Relaxed crystal structures

Cs2MgSiTe4 (I-42m), relaxed in r2SCAN+rVV10:
{"group": "I-42m", "cell": {"a": 9.073, "c": 7.238}, "sites": [["Cs", "4c", 0, 0.5, 0], ["Mg", "2b", 0, 0, 0.5], ["Si", "2a", 0, 0, 0], ["Te", "8i", 0.1545, 0.1545, 0.2207]]}

Cs2CaSiTe4 (I-42m), relaxed in r2SCAN+rVV10:
{"group": "I-42m", "cell": {"a": 9.096, "c": 7.604}, "sites": [["Cs", "4c", 0, 0.5, 0], ["Ca", "2b", 0, 0, 0.5], ["Si", "2a", 0, 0, 0], ["Te", "8i", 0.159, 0.159, 0.2]]}

Rb2MgSiTe2Se2 (Fmm2), relaxed in r2SCAN+rVV10:
{"group": "Fmm2", "cell": {"a": 12.245, "b": 11.855, "c": 6.916}, "sites": [["Rb", "8b", 0.25, 0.25, 0], ["Mg", "4a", 0, 0, 0.4753], ["Si", "4a", 0, 0, 0.0081], ["Se", "8d", 0.1499, 0, 0.209], ["Te", "8c", 0, 0.1644, 0.7717]]}

Rb2MgSiTe2Se2 (P-421m), relaxed in r2SCAN+rVV10:
{"group": "P-42_1m", "cell": {"a": 8.519, "c": 6.892}, "sites": [["Rb", "4d", 0, 0, 0.2596], ["Mg", "2c", 0, 0.5, 0.7341], ["Si", "2c", 0, 0.5, 0.2586], ["Se", "4e", 0.1509, 0.6509, 0.4639], ["Te", "4e", 0.3359, 0.8359, 0.9731]]}

K2MgSiTe2Se2 (P-421m), relaxed in r2SCAN+rVV10:
{"group": "P-42_1m", "cell": {"a": 8.27, "c": 6.834}, "sites": [["K", "4d", 0, 0, 0.2616], ["Mg", "2c", 0, 0.5, 0.7372], ["Si", "2c", 0, 0.5, 0.2603], ["Se", "4e", 0.156, 0.656, 0.4662], ["Te", "4e", 0.3301, 0.8301, 0.9705]]}

Rb2MgSiTe2Se2 (P21212), relaxed in r2SCAN+rVV10:
{"group": "P2_12_12", "cell": {"a": 8.505, "b": 6.876, "c": 8.543}, "sites": [["Rb", "2a", 0, 0, 0.7687], ["Rb", "2b", 0, 0.5, 0.7779], ["Mg", "2b", 0, 0.5, 0.2494], ["Si", "2a", 0, 0, 0.2488], ["Te", "4c", 0.1699, 0.221, 0.4152], ["Se", "4c", 0.8551, 0.2166, 0.1001]]}

Rb2ZnSiTe2Se2 (P-421m), relaxed in r2SCAN+rVV10:
{"group": "P-42_1m", "cell": {"a": 8.468, "c": 6.742}, "sites": [["Rb", "4d", 0, 0, 0.2588], ["Zn", "2c", 0, 0.5, 0.7387], ["Si", "2c", 0, 0.5, 0.2614], ["Se", "4e", 0.1491, 0.6491, 0.4767], ["Te", "4e", 0.3389, 0.8389, 0.985]]}

RbKMgSiTe2Se2 (Cmm2), relaxed in r2SCAN+rVV10:
{"group": "Cmm2", "cell": {"a": 11.875, "b": 11.89, "c": 6.857}, "sites": [["Rb", "4c", 0.25, 0.25, 0.2596], ["K", "4c", 0.25, 0.25, 0.7386], ["Mg", "2a", 0, 0, 0.7272], ["Mg", "2b", 0, 0.5, 0.2558], ["Si", "2a", 0, 0, 0.2509], ["Si", "2b", 0, 0.5, 0.7325], ["Se", "4d", 0.153, 0, 0.458], ["Se", "4e", 0, 0.3465, 0.5281], ["Te", "4e", 0, 0.1666, 0.0178], ["Te", "4d", 0.3326, 0, 0.9618]]}

K2MgSiTe2S2 (P-421m), relaxed in r2SCAN:
{"group": "P-42_1m", "cell": {"a": 8.256, "c": 6.739}, "sites": [["K", "4d", 0, 0, 0.264], ["Mg", "2c", 0, 0.5, 0.7289], ["Si", "2c", 0, 0.5, 0.2667], ["S", "4e", 0.1459, 0.6459, 0.4611], ["Te", "4e", 0.3308, 0.8308, 0.9707]]}

Rb2K4Mg3Si3Te6Se6 (Cmm2), relaxed in r2SCAN+rVV10:
{"group": "Cmm2", "cell": {"a": 35.475, "b": 11.803, "c": 6.853}, "sites": [["Rb", "4c", 0.25, 0.25, 0.259], ["Rb", "4c", 0.25, 0.25, 0.7385], ["K", "8f", 0.0822, 0.2503, 0.2641], ["K", "8f", 0.082, 0.2498, 0.7414], ["Mg", "2a", 0, 0, 0.7387], ["Mg", "2b", 0, 0.5, 0.2635], ["Mg", "4d", 0.1635, 0, 0.2662], ["Mg", "4d", 0.3364, 0, 0.7374], ["Si", "2a", 0, 0, 0.2617], ["Si", "2b", 0, 0.5, 0.74], ["Si", "4d", 0.164, 0, 0.7422], ["Si", "4d", 0.3358, 0, 0.2609], ["Se", "4d", 0.0514, 0, 0.4674], ["Se", "4e", 0, 0.3454, 0.5343], ["Se", "8f", 0.164, 0.1543, 0.5366], ["Se", "4d", 0.2847, 0, 0.4681], ["Se", "4d", 0.3873, 0, 0.4655], ["Te", "4e", 0, 0.1686, 0.0313], ["Te", "4d", 0.4441, 0, 0.9707], ["Te", "4d", 0.108, 0, 0.9726], ["Te", "4d", 0.2198, 0, 0.9749], ["Te", "8f", 0.3357, 0.168, 0.0296]]}

Rb2K4Mg3Si3Te6Se6 (C2), relaxed in r2SCAN+rVV10:
{"group": "C2", "cell": {"a": 7.952, "b": 35.707, "c": 6.362, "beta": 115.44}, "sites": [["Rb", "2b", 0, 0.546, 0.5], ["Rb", "2a", 0, 0.4561, 0], ["K", "2b", 0, 0.8765, 0.5], ["K", "2a", 0, 0.7887, 0], ["K", "2b", 0, 0.2113, 0.5], ["K", "2a", 0, 0.1241, 0], ["Mg", "2b", 0, 1.0004, 0.5], ["Mg", "2b", 0, 0.3329, 0.5], ["Mg", "2b", 0, 0.6686, 0.5], ["Si", "2a", 0, -0.002, 0], ["Si", "2a", 0, 0.3291, 0], ["Si", "2a", 0, 0.6647, 0], ["Te", "4c", 0.2034, 0.0413, 0.8936], ["Te", "4c", 0.2135, 0.3711, 0.9038], ["Te", "4c", 0.212, 0.707, 0.9033], ["Se", "4c", 0.8228, 0.9624, 0.6805], ["Se", "4c", 0.8204, 0.2948, 0.6759], ["Se", "4c", 0.82, 0.6305, 0.6762]]}

Rb2K4Mg3Si3Te6Se6 (P-421m), relaxed in r2SCAN+rVV10:
{"group": "P-42_1m", "cell": {"a": 8.347, "c": 20.554}, "sites": [["Rb", "4d", 0, 0, 0.4188], ["K", "4d", 0, 0, 0.0864], ["K", "4d", 0, 0, 0.2588], ["Mg", "2c", 0, 0.5, 0.2614], ["Mg", "2c", 0, 0.5, 0.58], ["Mg", "2c", 0, 0.5, 0.9129], ["Si", "2c", 0, 0.5, 0.0872], ["Si", "2c", 0, 0.5, 0.4204], ["Si", "2c", 0, 0.5, 0.739], ["Te", "4e", 0.1687, 0.6687, 0.1639], ["Te", "4e", 0.1684, 0.6684, 0.816], ["Te", "4e", 0.3318, 0.8318, 0.9898], ["Se", "4e", 0.1537, 0.6537, 0.4894], ["Se", "4e", 0.3463, 0.8463, 0.6489], ["Se", "4e", 0.3453, 0.8453, 0.3291]]}
